Relaxed structures from a DFT study of an adlayer of N(CH3)3 on Al-terminated NiAl(100)

They can include metastable forms and reference structures, such as a clean host or a free molecule. Learned potentials proposed many of the starting structures, and made any amorphous part.

A slab (Al48C3H9NNi36), relaxed in rev-vdW-DF2 with the first 48 atoms held:
97
Lattice="10.3862 0 0 -3.9947 9.5872 0 0 0 25" pbc="T T F"
Al 1.997 0.4 6
Al 5.992 1.198 6
Al -0.399 1.997 6
Al 3.595 2.796 6
Al 7.59 3.595 6
Al 1.198 4.394 6
Al 5.193 5.193 6
Al -1.198 5.992 6
Al 2.796 6.791 6
Al 6.791 7.59 6
Al 0.399 8.389 6
Al 4.394 9.188 6
Ni 0 0 7.44
Ni 3.995 0.799 7.44
Ni 7.989 1.598 7.44
Ni 1.598 2.397 7.44
Ni 5.593 3.196 7.44
Ni -0.799 3.995 7.44
Ni 3.196 4.794 7.44
Ni 7.19 5.593 7.44
Ni 0.799 6.392 7.44
Ni 4.794 7.19 7.44
Ni -1.598 7.989 7.44
Ni 2.397 8.788 7.44
Al 1.997 0.4 8.881
Al 5.992 1.198 8.881
Al -0.399 1.997 8.881
Al 3.595 2.796 8.881
Al 7.59 3.595 8.881
Al 1.198 4.394 8.881
Al 5.193 5.193 8.881
Al -1.198 5.992 8.881
Al 2.796 6.791 8.881
Al 6.791 7.59 8.881
Al 0.399 8.389 8.881
Al 4.394 9.188 8.881
Ni 0 0 10.321
Ni 3.995 0.799 10.321
Ni 7.989 1.598 10.321
Ni 1.598 2.397 10.321
Ni 5.593 3.196 10.321
Ni -0.799 3.995 10.321
Ni 3.196 4.794 10.321
Ni 7.19 5.593 10.321
Ni 0.799 6.392 10.321
Ni 4.794 7.19 10.321
Ni -1.598 7.989 10.321
Ni 2.397 8.788 10.321
Al -0.393 1.993 11.741
Al 2.02 0.385 11.795
Al 5.977 1.177 11.791
Al 3.603 2.763 11.773
Al 7.585 3.6 11.754
Al 1.191 4.424 11.773
Al 5.191 5.195 11.755
Al -1.185 6.012 11.789
Al 2.776 6.805 11.781
Al 6.824 7.595 11.774
Al 0.399 8.389 11.815
Al 4.362 9.182 11.772
Ni 10.357 0.009 13.192
Ni 8.012 1.615 13.181
Ni 1.58 2.418 13.202
Ni 5.599 3.217 13.221
Ni -0.803 3.964 13.183
Ni 3.204 4.758 13.184
Ni 7.169 5.582 13.224
Ni 4.828 7.198 13.193
Ni 4.009 0.759 13.39
Ni 0.791 6.448 13.403
Ni -1.553 7.988 13.39
Ni 2.345 8.771 13.4
Al 1.919 0.445 14.619
Al 6.061 1.268 14.606
Al -0.409 2.002 14.62
Al 3.585 2.812 14.614
Al 7.6 3.588 14.64
Al 1.193 4.38 14.621
Al 5.191 5.192 14.629
Al -1.239 5.898 14.596
Al 2.887 6.726 14.565
Al 6.772 7.599 14.617
Al 4.405 9.203 14.618
Al 0.386 8.401 14.833
N 0.4 8.384 17.023
H 3.519 0.725 17.217
H 5.305 0.708 17.232
H -0.809 6.646 17.224
H 1.603 6.641 17.188
H -1.709 8.191 17.206
H 2.509 8.191 17.183
C 1.603 7.682 17.542
C 4.403 0.178 17.573
C -0.799 7.693 17.565
H 1.59 7.691 18.646
H 4.399 0.135 18.676
H -0.769 7.713 18.669

A slab (Al48C6H18N2Ni36), relaxed in rev-vdW-DF2 with the first 48 atoms held:
110
Lattice="10.3862 0 0 -3.9947 9.5872 0 0 0 25" pbc="T T F"
Al 1.997 0.4 6
Al 5.992 1.198 6
Al -0.399 1.997 6
Al 3.595 2.796 6
Al 7.59 3.595 6
Al 1.198 4.394 6
Al 5.193 5.193 6
Al -1.198 5.992 6
Al 2.796 6.791 6
Al 6.791 7.59 6
Al 0.399 8.389 6
Al 4.394 9.188 6
Ni 0 0 7.44
Ni 3.995 0.799 7.44
Ni 7.989 1.598 7.44
Ni 1.598 2.397 7.44
Ni 5.593 3.196 7.44
Ni -0.799 3.995 7.44
Ni 3.196 4.794 7.44
Ni 7.19 5.593 7.44
Ni 0.799 6.392 7.44
Ni 4.794 7.19 7.44
Ni -1.598 7.989 7.44
Ni 2.397 8.788 7.44
Al 1.997 0.4 8.881
Al 5.992 1.198 8.881
Al -0.399 1.997 8.881
Al 3.595 2.796 8.881
Al 7.59 3.595 8.881
Al 1.198 4.394 8.881
Al 5.193 5.193 8.881
Al -1.198 5.992 8.881
Al 2.796 6.791 8.881
Al 6.791 7.59 8.881
Al 0.399 8.389 8.881
Al 4.394 9.188 8.881
Ni 0 0 10.321
Ni 3.995 0.799 10.321
Ni 7.989 1.598 10.321
Ni 1.598 2.397 10.321
Ni 5.593 3.196 10.321
Ni -0.799 3.995 10.321
Ni 3.196 4.794 10.321
Ni 7.19 5.593 10.321
Ni 0.799 6.392 10.321
Ni 4.794 7.19 10.321
Ni -1.598 7.989 10.321
Ni 2.397 8.788 10.321
Al 1.997 0.399 11.71
Al 6.007 1.191 11.782
Al -0.421 2.011 11.772
Al 3.622 2.837 11.776
Al 7.591 3.594 11.782
Al 1.186 4.406 11.782
Al 5.193 5.193 11.779
Al -1.186 5.98 11.782
Al 2.795 6.792 11.782
Al 6.764 7.549 11.776
Al 0.421 8.375 11.772
Al 4.379 9.195 11.782
Ni 3.951 0.816 13.135
Ni 1.63 2.364 13.136
Ni -1.63 8.022 13.136
Ni -3.951 9.57 13.135
Ni 7.975 1.645 13.329
Ni 5.653 3.179 13.323
Ni -0.848 3.987 13.329
Ni 3.158 4.843 13.323
Ni 7.229 5.543 13.323
Ni 0.848 6.399 13.329
Ni 4.733 7.207 13.323
Ni 2.411 8.742 13.329
Al 5.193 5.193 14.521
Al 1.997 0.399 14.612
Al 5.907 1.145 14.587
Al -0.315 1.94 14.597
Al 3.582 2.777 14.633
Al 1.182 4.297 14.586
Al -1.181 6.089 14.586
Al 6.804 7.608 14.633
Al 0.315 8.446 14.597
Al 4.479 9.241 14.587
Al 7.622 3.573 14.772
Al 2.764 6.813 14.773
N 7.697 3.522 17.012
N 2.69 6.864 17.012
H 8.459 1.55 17.159
H 6.672 1.679 17.193
H -0.576 3.58 17.159
H 5.618 3.825 17.188
H 3.772 5.063 17.189
H -1.384 5.178 17.195
H 1.385 5.208 17.195
H 6.615 5.323 17.189
H 4.769 6.562 17.188
H 0.577 6.806 17.159
H 3.714 8.708 17.193
H 1.928 8.837 17.159
C 7.611 2.14 17.538
C -1.447 4.133 17.539
C 6.549 4.286 17.546
C 3.838 6.101 17.546
C 1.448 6.253 17.539
C 2.775 8.247 17.538
H 7.628 2.162 18.644
H -1.462 4.108 18.644
H 1.463 6.278 18.645
H 2.758 8.224 18.644
H 6.569 4.272 18.653
H 3.819 6.115 18.653

A slab (Al48C6H18N2Ni36), relaxed in rev-vdW-DF2 with the first 48 atoms held:
110
Lattice="10.3862 0 0 -3.9947 9.5872 0 0 0 25" pbc="T T F"
Al 1.997 0.4 6
Al 5.992 1.198 6
Al -0.399 1.997 6
Al 3.595 2.796 6
Al 7.59 3.595 6
Al 1.198 4.394 6
Al 5.193 5.193 6
Al -1.198 5.992 6
Al 2.796 6.791 6
Al 6.791 7.59 6
Al 0.399 8.389 6
Al 4.394 9.188 6
Ni 0 0 7.44
Ni 3.995 0.799 7.44
Ni 7.989 1.598 7.44
Ni 1.598 2.397 7.44
Ni 5.593 3.196 7.44
Ni -0.799 3.995 7.44
Ni 3.196 4.794 7.44
Ni 7.19 5.593 7.44
Ni 0.799 6.392 7.44
Ni 4.794 7.19 7.44
Ni -1.598 7.989 7.44
Ni 2.397 8.788 7.44
Al 1.997 0.4 8.881
Al 5.992 1.198 8.881
Al -0.399 1.997 8.881
Al 3.595 2.796 8.881
Al 7.59 3.595 8.881
Al 1.198 4.394 8.881
Al 5.193 5.193 8.881
Al -1.198 5.992 8.881
Al 2.796 6.791 8.881
Al 6.791 7.59 8.881
Al 0.399 8.389 8.881
Al 4.394 9.188 8.881
Ni 0 0 10.321
Ni 3.995 0.799 10.321
Ni 7.989 1.598 10.321
Ni 1.598 2.397 10.321
Ni 5.593 3.196 10.321
Ni -0.799 3.995 10.321
Ni 3.196 4.794 10.321
Ni 7.19 5.593 10.321
Ni 0.799 6.392 10.321
Ni 4.794 7.19 10.321
Ni -1.598 7.989 10.321
Ni 2.397 8.788 10.321
Al 2.013 0.393 11.767
Al 5.989 1.194 11.789
Al -0.408 2.008 11.756
Al 3.628 2.766 11.772
Al 7.593 3.606 11.784
Al 1.158 4.412 11.773
Al 5.209 5.187 11.767
Al -1.202 5.988 11.789
Al 2.787 6.801 11.756
Al 6.823 7.559 11.772
Al 0.403 8.399 11.784
Al 4.354 9.205 11.773
Ni 3.176 4.765 13.09
Ni 6.372 9.559 13.09
Ni 1.616 2.424 13.197
Ni 4.812 7.218 13.198
Ni 3.949 0.772 13.335
Ni 7.992 1.663 13.308
Ni 5.648 3.213 13.319
Ni -0.81 3.933 13.32
Ni 7.144 5.566 13.335
Ni 0.801 6.456 13.308
Ni -1.542 8.008 13.32
Ni 2.387 8.726 13.319
Al 5.991 1.169 14.539
Al -1.2 5.963 14.538
Al 1.901 0.417 14.605
Al -0.34 1.912 14.577
Al 3.587 2.841 14.622
Al 1.231 4.409 14.63
Al 5.096 5.21 14.604
Al 2.855 6.705 14.577
Al 6.783 7.634 14.622
Al 4.427 9.203 14.629
Al 7.598 3.612 14.767
Al 0.409 8.405 14.767
N 7.596 3.613 17.016
N 0.411 8.404 17.016
H 4.573 0.926 17.115
H -0.718 4.069 17.135
H 7.772 5.722 17.113
H 2.481 8.868 17.133
H 2.912 0.309 17.23
H 7 1.594 17.204
H 9.276 2.333 17.226
H 5.661 2.795 17.201
H 6.109 5.11 17.228
H -0.179 6.383 17.202
H 2.094 7.13 17.225
H -1.521 7.58 17.203
C 3.953 0.128 17.538
C 8.955 3.338 17.541
C 7.148 4.925 17.537
C 1.771 8.134 17.54
C 6.68 2.586 17.558
C -0.501 7.374 17.557
H 4.02 0.134 18.642
H 8.946 3.39 18.646
H 7.215 4.933 18.641
H 1.762 8.186 18.645
H 6.7 2.607 18.664
H -0.48 7.394 18.664

A slab (Al48C6H18N2Ni36), relaxed in rev-vdW-DF2 with the first 48 atoms held:
110
Lattice="10.3862 0 0 -3.9947 9.5872 0 0 0 25" pbc="T T F"
Al 1.997 0.4 6
Al 5.992 1.198 6
Al -0.399 1.997 6
Al 3.595 2.796 6
Al 7.59 3.595 6
Al 1.198 4.394 6
Al 5.193 5.193 6
Al -1.198 5.992 6
Al 2.796 6.791 6
Al 6.791 7.59 6
Al 0.399 8.389 6
Al 4.394 9.188 6
Ni 0 0 7.44
Ni 3.995 0.799 7.44
Ni 7.989 1.598 7.44
Ni 1.598 2.397 7.44
Ni 5.593 3.196 7.44
Ni -0.799 3.995 7.44
Ni 3.196 4.794 7.44
Ni 7.19 5.593 7.44
Ni 0.799 6.392 7.44
Ni 4.794 7.19 7.44
Ni -1.598 7.989 7.44
Ni 2.397 8.788 7.44
Al 1.997 0.4 8.881
Al 5.992 1.198 8.881
Al -0.399 1.997 8.881
Al 3.595 2.796 8.881
Al 7.59 3.595 8.881
Al 1.198 4.394 8.881
Al 5.193 5.193 8.881
Al -1.198 5.992 8.881
Al 2.796 6.791 8.881
Al 6.791 7.59 8.881
Al 0.399 8.389 8.881
Al 4.394 9.188 8.881
Ni 0 0 10.321
Ni 3.995 0.799 10.321
Ni 7.989 1.598 10.321
Ni 1.598 2.397 10.321
Ni 5.593 3.196 10.321
Ni -0.799 3.995 10.321
Ni 3.196 4.794 10.321
Ni 7.19 5.593 10.321
Ni 0.799 6.392 10.321
Ni 4.794 7.19 10.321
Ni -1.598 7.989 10.321
Ni 2.397 8.788 10.321
Al 1.999 0.396 11.722
Al 6.005 1.194 11.79
Al -0.428 2.006 11.758
Al 3.619 2.835 11.772
Al 7.579 3.597 11.784
Al 1.186 4.408 11.791
Al 5.197 5.191 11.799
Al -1.179 5.982 11.778
Al 2.805 6.783 11.769
Al 6.772 7.55 11.773
Al 0.417 8.379 11.767
Al 4.38 9.202 11.773
Ni 3.948 0.815 13.143
Ni 1.61 2.378 13.13
Ni -3.948 9.558 13.134
Ni -1.621 8.017 13.183
Ni -0.857 3.963 13.328
Ni 3.176 4.832 13.327
Ni 7.251 5.568 13.3
Ni 0.873 6.416 13.298
Ni 4.732 7.216 13.314
Ni 2.424 8.72 13.3
Ni 7.954 1.682 13.35
Ni 5.619 3.172 13.353
Al -0.318 1.933 14.545
Al 1.992 0.405 14.63
Al 5.921 1.115 14.603
Al 3.551 2.773 14.614
Al 1.169 4.327 14.624
Al 5.22 5.215 14.573
Al -1.134 6.054 14.567
Al 6.792 7.606 14.628
Al 0.345 8.449 14.585
Al 4.46 9.26 14.553
Al 7.578 3.617 14.782
Al 2.783 6.788 14.775
N 7.625 3.586 17.024
N 2.755 6.828 17.029
H 8.669 1.745 17.171
H 6.268 1.967 17.227
H -0.681 3.2 17.186
H 5.508 3.57 17.171
H 3.018 4.731 17.212
H -1.667 5.393 17.218
H 6.953 5.595 17.181
H 4.526 5.694 17.226
H 0.868 5.882 17.195
H 0.812 7.666 17.216
H 4.45 8.092 17.198
H 2.869 8.937 17.162
C 8.755 2.777 17.542
C 3.406 8.056 17.544
C 6.369 3.011 17.561
C 7.766 4.961 17.561
C 3.483 5.66 17.575
C 1.373 6.786 17.564
H 8.739 2.777 18.648
H 6.381 3.049 18.666
H 7.748 4.935 18.667
H 3.462 5.689 18.681
H 1.404 6.779 18.67
H 3.384 8.056 18.65

A slab (Al48C6H18N2Ni36), relaxed in rev-vdW-DF2 with the first 48 atoms held:
110
Lattice="10.3862 0 0 -3.9947 9.5872 0 0 0 25" pbc="T T F"
Al 1.997 0.4 6
Al 5.992 1.198 6
Al -0.399 1.997 6
Al 3.595 2.796 6
Al 7.59 3.595 6
Al 1.198 4.394 6
Al 5.193 5.193 6
Al -1.198 5.992 6
Al 2.796 6.791 6
Al 6.791 7.59 6
Al 0.399 8.389 6
Al 4.394 9.188 6
Ni 0 0 7.44
Ni 3.995 0.799 7.44
Ni 7.989 1.598 7.44
Ni 1.598 2.397 7.44
Ni 5.593 3.196 7.44
Ni -0.799 3.995 7.44
Ni 3.196 4.794 7.44
Ni 7.19 5.593 7.44
Ni 0.799 6.392 7.44
Ni 4.794 7.19 7.44
Ni -1.598 7.989 7.44
Ni 2.397 8.788 7.44
Al 1.997 0.4 8.881
Al 5.992 1.198 8.881
Al -0.399 1.997 8.881
Al 3.595 2.796 8.881
Al 7.59 3.595 8.881
Al 1.198 4.394 8.881
Al 5.193 5.193 8.881
Al -1.198 5.992 8.881
Al 2.796 6.791 8.881
Al 6.791 7.59 8.881
Al 0.399 8.389 8.881
Al 4.394 9.188 8.881
Ni 0 0 10.321
Ni 3.995 0.799 10.321
Ni 7.989 1.598 10.321
Ni 1.598 2.397 10.321
Ni 5.593 3.196 10.321
Ni -0.799 3.995 10.321
Ni 3.196 4.794 10.321
Ni 7.19 5.593 10.321
Ni 0.799 6.392 10.321
Ni 4.794 7.19 10.321
Ni -1.598 7.989 10.321
Ni 2.397 8.788 10.321
Al -0.395 1.997 11.719
Al 2.014 0.389 11.771
Al 5.974 1.204 11.789
Al 3.611 2.782 11.778
Al 7.566 3.617 11.759
Al 1.227 4.428 11.774
Al 5.188 5.2 11.788
Al -1.216 6.001 11.775
Al 2.8 6.788 11.794
Al 6.801 7.579 11.789
Al 0.409 8.385 11.768
Al 4.37 9.149 11.772
Ni 8.016 1.589 13.12
Ni -0.762 3.966 13.129
Ni 10.358 0.037 13.15
Ni 1.555 2.41 13.179
Ni 4.01 0.722 13.3
Ni 5.59 3.26 13.343
Ni 3.24 4.745 13.309
Ni 0.758 6.443 13.31
Ni 4.831 7.176 13.343
Ni -1.531 7.994 13.295
Ni 2.348 8.789 13.331
Ni 7.112 5.587 13.354
Al 7.681 3.536 14.546
Al 1.924 0.431 14.6
Al 6.057 1.247 14.617
Al -0.41 2.001 14.627
Al 3.548 2.708 14.563
Al 1.174 4.39 14.631
Al -1.228 5.907 14.565
Al 2.794 6.758 14.559
Al 6.84 7.685 14.603
Al 4.398 9.236 14.618
Al 5.176 5.2 14.781
Al 0.385 8.401 14.775
N 5.224 5.159 17.02
N 0.339 8.421 17.031
H 3.136 0.579 17.205
H 4.899 0.868 17.209
H 4.096 3.375 17.204
H 6.495 3.467 17.184
H 3.125 4.866 17.174
H 7.337 5.043 17.165
H -0.558 6.508 17.217
H 1.806 6.912 17.218
H 4.294 7.059 17.172
H 6.067 7.096 17.229
H -1.705 7.885 17.172
H 2.441 8.591 17.204
C 6.452 4.508 17.538
C 4.102 0.197 17.567
C 4.055 4.418 17.551
C 5.178 6.538 17.562
C -0.733 7.542 17.556
C 1.632 7.941 17.569
H 6.444 4.521 18.644
H 4.106 0.166 18.672
H 4.068 4.439 18.657
H 5.149 6.507 18.667
H -0.731 7.571 18.662
H 1.608 7.955 18.675

A slab (Al48C9H27N3Ni36), relaxed in rev-vdW-DF2 with the first 48 atoms held:
123
Lattice="10.3862 0 0 -3.9947 9.5872 0 0 0 25" pbc="T T F"
Al 1.997 0.4 6
Al 5.992 1.198 6
Al -0.399 1.997 6
Al 3.595 2.796 6
Al 7.59 3.595 6
Al 1.198 4.394 6
Al 5.193 5.193 6
Al -1.198 5.992 6
Al 2.796 6.791 6
Al 6.791 7.59 6
Al 0.399 8.389 6
Al 4.394 9.188 6
Ni 0 0 7.44
Ni 3.995 0.799 7.44
Ni 7.989 1.598 7.44
Ni 1.598 2.397 7.44
Ni 5.593 3.196 7.44
Ni -0.799 3.995 7.44
Ni 3.196 4.794 7.44
Ni 7.19 5.593 7.44
Ni 0.799 6.392 7.44
Ni 4.794 7.19 7.44
Ni -1.598 7.989 7.44
Ni 2.397 8.788 7.44
Al 1.997 0.4 8.881
Al 5.992 1.198 8.881
Al -0.399 1.997 8.881
Al 3.595 2.796 8.881
Al 7.59 3.595 8.881
Al 1.198 4.394 8.881
Al 5.193 5.193 8.881
Al -1.198 5.992 8.881
Al 2.796 6.791 8.881
Al 6.791 7.59 8.881
Al 0.399 8.389 8.881
Al 4.394 9.188 8.881
Ni 0 0 10.321
Ni 3.995 0.799 10.321
Ni 7.989 1.598 10.321
Ni 1.598 2.397 10.321
Ni 5.593 3.196 10.321
Ni -0.799 3.995 10.321
Ni 3.196 4.794 10.321
Ni 7.19 5.593 10.321
Ni 0.799 6.392 10.321
Ni 4.794 7.19 10.321
Ni -1.598 7.989 10.321
Ni 2.397 8.788 10.321
Al 1.997 0.396 11.728
Al 2.787 6.795 11.747
Al 5.986 1.181 11.781
Al -0.403 2.002 11.773
Al 3.612 2.82 11.771
Al 7.595 3.589 11.754
Al 1.185 4.381 11.779
Al 5.191 5.185 11.757
Al -1.19 6.013 11.775
Al 6.78 7.573 11.788
Al 0.403 8.386 11.781
Al 4.408 9.204 11.777
Ni 3.911 0.822 13.24
Ni 1.652 2.321 13.232
Ni 4.736 7.184 13.239
Ni -1.64 8.06 13.245
Ni -3.92 9.586 13.245
Ni 7.955 1.631 13.296
Ni 5.683 3.174 13.274
Ni -0.862 4.031 13.259
Ni 3.142 4.873 13.26
Ni 7.208 5.539 13.261
Ni 0.856 6.37 13.298
Ni 2.447 8.738 13.257
Al -0.38 2.011 14.539
Al 5.184 5.188 14.503
Al 5.925 1.131 14.589
Al 3.636 2.871 14.56
Al 1.172 4.299 14.588
Al -1.192 6.079 14.567
Al 6.746 7.543 14.645
Al 0.398 8.409 14.56
Al 4.468 9.213 14.584
Al 1.997 0.39 14.739
Al 7.62 3.586 14.732
Al 2.783 6.817 14.735
N 7.676 3.546 17.023
N 2.712 6.847 17.032
N 2.018 0.4 17.066
H 8.45 1.577 17.105
H -0.599 3.696 17.118
H 0.611 6.628 17.111
H 1.86 8.783 17.149
H 3.955 1.24 17.187
H 0.348 1.67 17.243
H 6.679 1.693 17.208
H 2.617 2.423 17.216
H 5.593 3.795 17.188
H 1.528 5.106 17.214
H 3.89 5.114 17.195
H -1.472 5.245 17.214
H 6.547 5.314 17.198
H 4.804 6.659 17.203
H -2.219 7.892 17.234
H -0.53 8.462 17.228
H 3.639 8.734 17.222
H 6.357 9.51 17.222
C 7.623 2.159 17.533
C -1.486 4.193 17.541
C 1.507 6.158 17.54
C 0.67 0.68 17.599
C 2.944 1.434 17.574
C 6.511 4.275 17.558
C 3.898 6.15 17.565
C 2.719 8.229 17.558
C -1.542 8.68 17.6
H 7.68 2.161 18.64
H -1.471 4.143 18.647
H 1.481 6.208 18.646
H 0.691 0.668 18.707
H 2.952 1.423 18.683
H 6.525 4.26 18.666
H 3.879 6.154 18.673
H 2.68 8.211 18.665
H -1.543 8.706 18.707

A slab (Al48C9H27N3Ni36), relaxed in rev-vdW-DF2 with the first 48 atoms held:
123
Lattice="10.3862 0 0 -3.9947 9.5872 0 0 0 25" pbc="T T F"
Al 1.997 0.4 6
Al 5.992 1.198 6
Al -0.399 1.997 6
Al 3.595 2.796 6
Al 7.59 3.595 6
Al 1.198 4.394 6
Al 5.193 5.193 6
Al -1.198 5.992 6
Al 2.796 6.791 6
Al 6.791 7.59 6
Al 0.399 8.389 6
Al 4.394 9.188 6
Ni 0 0 7.44
Ni 3.995 0.799 7.44
Ni 7.989 1.598 7.44
Ni 1.598 2.397 7.44
Ni 5.593 3.196 7.44
Ni -0.799 3.995 7.44
Ni 3.196 4.794 7.44
Ni 7.19 5.593 7.44
Ni 0.799 6.392 7.44
Ni 4.794 7.19 7.44
Ni -1.598 7.989 7.44
Ni 2.397 8.788 7.44
Al 1.997 0.4 8.881
Al 5.992 1.198 8.881
Al -0.399 1.997 8.881
Al 3.595 2.796 8.881
Al 7.59 3.595 8.881
Al 1.198 4.394 8.881
Al 5.193 5.193 8.881
Al -1.198 5.992 8.881
Al 2.796 6.791 8.881
Al 6.791 7.59 8.881
Al 0.399 8.389 8.881
Al 4.394 9.188 8.881
Ni 0 0 10.321
Ni 3.995 0.799 10.321
Ni 7.989 1.598 10.321
Ni 1.598 2.397 10.321
Ni 5.593 3.196 10.321
Ni -0.799 3.995 10.321
Ni 3.196 4.794 10.321
Ni 7.19 5.593 10.321
Ni 0.799 6.392 10.321
Ni 4.794 7.19 10.321
Ni -1.598 7.989 10.321
Ni 2.397 8.788 10.321
Al -1.205 6 11.747
Al 4.397 9.19 11.728
Al 1.982 0.384 11.775
Al 5.986 1.2 11.774
Al -0.389 2.014 11.788
Al 3.604 2.793 11.753
Al 7.581 3.576 11.777
Al 1.205 4.399 11.757
Al 5.206 5.206 11.781
Al 2.781 6.766 11.771
Al 6.794 7.588 11.781
Al 0.406 8.406 11.78
Ni 10.305 0.01 13.245
Ni 8.02 1.53 13.245
Ni -0.814 4.05 13.24
Ni 4.74 7.259 13.239
Ni 2.487 8.767 13.232
Ni 3.938 0.843 13.259
Ni 1.654 2.402 13.259
Ni 5.548 3.214 13.298
Ni 3.251 4.717 13.273
Ni 7.256 5.565 13.257
Ni 0.705 6.411 13.261
Ni -1.557 7.946 13.299
Al 5.987 1.175 14.541
Al 1.201 4.404 14.503
Al 1.92 0.362 14.569
Al -0.372 2.056 14.647
Al 7.595 3.517 14.583
Al 5.23 5.282 14.589
Al 2.744 6.724 14.558
Al 6.772 7.583 14.558
Al 0.477 8.45 14.588
Al 3.616 2.771 14.733
Al -1.228 5.995 14.735
Al 4.403 9.193 14.739
N 3.676 2.736 17.024
N -1.282 6.048 17.033
H 4.365 0.735 17.122
H 5.79 2.796 17.105
H 6.989 6.073 17.147
H -1.902 8.069 17.111
N 4.4 9.169 17.064
H -0.124 0.56 17.232
H 6.609 0.683 17.243
H 2.598 0.93 17.216
H 8.099 1.669 17.221
H 1.607 3.081 17.199
H -0.291 4.197 17.204
H 4.989 4.379 17.209
H 7.731 4.456 17.224
H 2.631 4.554 17.19
H 0.774 5.642 17.196
H 4.316 7.059 17.188
H -0.143 7.819 17.213
H 2.728 7.88 17.21
H 6.342 8.367 17.229
C 3.56 1.356 17.543
C 4.93 3.328 17.534
C -1.12 7.427 17.54
C 7.648 0.738 17.598
C 2.548 3.521 17.56
C -0.177 5.23 17.566
C 7.835 5.501 17.557
C 3.767 7.933 17.572
C 5.776 9.233 17.599
H 3.612 1.363 18.649
H 4.952 3.275 18.641
H -1.176 7.432 18.646
H 7.667 0.723 18.706
H 2.568 3.515 18.668
H -0.188 5.246 18.674
H 7.834 5.546 18.664
H 3.777 7.93 18.68
H 5.75 9.226 18.706

A slab (Al48C9H27N3Ni36), relaxed in rev-vdW-DF2 with the first 48 atoms held:
123
Lattice="10.3862 0 0 -3.9947 9.5872 0 0 0 25" pbc="T T F"
Al 1.997 0.4 6
Al 5.992 1.198 6
Al -0.399 1.997 6
Al 3.595 2.796 6
Al 7.59 3.595 6
Al 1.198 4.394 6
Al 5.193 5.193 6
Al -1.198 5.992 6
Al 2.796 6.791 6
Al 6.791 7.59 6
Al 0.399 8.389 6
Al 4.394 9.188 6
Ni 0 0 7.44
Ni 3.995 0.799 7.44
Ni 7.989 1.598 7.44
Ni 1.598 2.397 7.44
Ni 5.593 3.196 7.44
Ni -0.799 3.995 7.44
Ni 3.196 4.794 7.44
Ni 7.19 5.593 7.44
Ni 0.799 6.392 7.44
Ni 4.794 7.19 7.44
Ni -1.598 7.989 7.44
Ni 2.397 8.788 7.44
Al 1.997 0.4 8.881
Al 5.992 1.198 8.881
Al -0.399 1.997 8.881
Al 3.595 2.796 8.881
Al 7.59 3.595 8.881
Al 1.198 4.394 8.881
Al 5.193 5.193 8.881
Al -1.198 5.992 8.881
Al 2.796 6.791 8.881
Al 6.791 7.59 8.881
Al 0.399 8.389 8.881
Al 4.394 9.188 8.881
Ni 0 0 10.321
Ni 3.995 0.799 10.321
Ni 7.989 1.598 10.321
Ni 1.598 2.397 10.321
Ni 5.593 3.196 10.321
Ni -0.799 3.995 10.321
Ni 3.196 4.794 10.321
Ni 7.19 5.593 10.321
Ni 0.799 6.392 10.321
Ni 4.794 7.19 10.321
Ni -1.598 7.989 10.321
Ni 2.397 8.788 10.321
Al 3.602 2.789 11.747
Al 4.391 9.186 11.729
Al 1.991 0.382 11.78
Al 5.989 1.201 11.782
Al -0.384 2.022 11.771
Al 7.577 3.583 11.781
Al 1.191 4.39 11.757
Al 5.202 5.212 11.777
Al -1.207 5.995 11.754
Al 2.785 6.774 11.789
Al 6.797 7.588 11.774
Al 0.416 8.404 11.775
Ni 10.297 0.02 13.232
Ni 8.044 1.529 13.24
Ni 3.211 4.739 13.238
Ni 4.764 7.259 13.245
Ni 2.479 8.778 13.246
Ni 3.954 0.845 13.298
Ni 1.692 2.378 13.261
Ni 5.526 3.223 13.258
Ni -0.854 4.07 13.274
Ni 7.233 5.574 13.296
Ni 0.742 6.388 13.263
Ni -1.54 7.946 13.259
Al 1.197 4.384 14.504
Al 6.797 7.613 14.54
Al 1.921 0.339 14.589
Al 6.012 1.206 14.56
Al -0.346 2.063 14.56
Al 7.553 3.507 14.589
Al 5.187 5.271 14.584
Al 2.77 6.732 14.646
Al 0.476 8.429 14.568
Al 3.624 2.795 14.736
Al -1.221 6.016 14.733
Al 4.386 9.183 14.739
N 3.678 2.744 17.035
N -1.28 6.05 17.024
H 4.292 0.722 17.115
H 5.793 2.712 17.15
H 6.991 6.008 17.102
H -1.952 8.057 17.122
N 4.389 9.206 17.066
H 6.423 0.375 17.225
H -0.36 0.945 17.213
H 2.533 0.977 17.217
H 8.422 1.73 17.188
H 1.624 3.157 17.198
H -0.251 4.223 17.188
H 5.056 4.332 17.224
H 7.778 4.418 17.207
H 2.694 4.599 17.204
H 0.785 5.687 17.2
H 4.73 7.127 17.222
H -0.187 7.847 17.216
H 6.199 8.145 17.243
H 2.546 8.184 17.235
C 3.511 1.367 17.544
C 7.846 5.469 17.533
C -1.153 7.429 17.542
C 8.989 0.869 17.574
C 4.949 3.288 17.56
C 2.575 3.566 17.567
C -0.16 5.254 17.559
C 5.162 8.067 17.599
C 3.016 9.111 17.599
H 7.823 5.523 18.639
H -1.204 7.423 18.649
H 8.977 0.872 18.682
H 3.567 1.362 18.65
H 4.949 3.244 18.667
H 2.586 3.552 18.676
H -0.181 5.26 18.668
H 5.143 8.082 18.707
H 3.039 9.121 18.707
